Relaxed crystal structures

RuAs2 (Pnnm), relaxed in r2SCAN+rVV10:
{"group": "Pnnm", "cell": {"a": 5.424, "b": 6.186, "c": 2.988}, "sites": [["Ru", "2a", 0, 0, 0], ["As", "4g", 0.1705, 0.3666, 0]]}
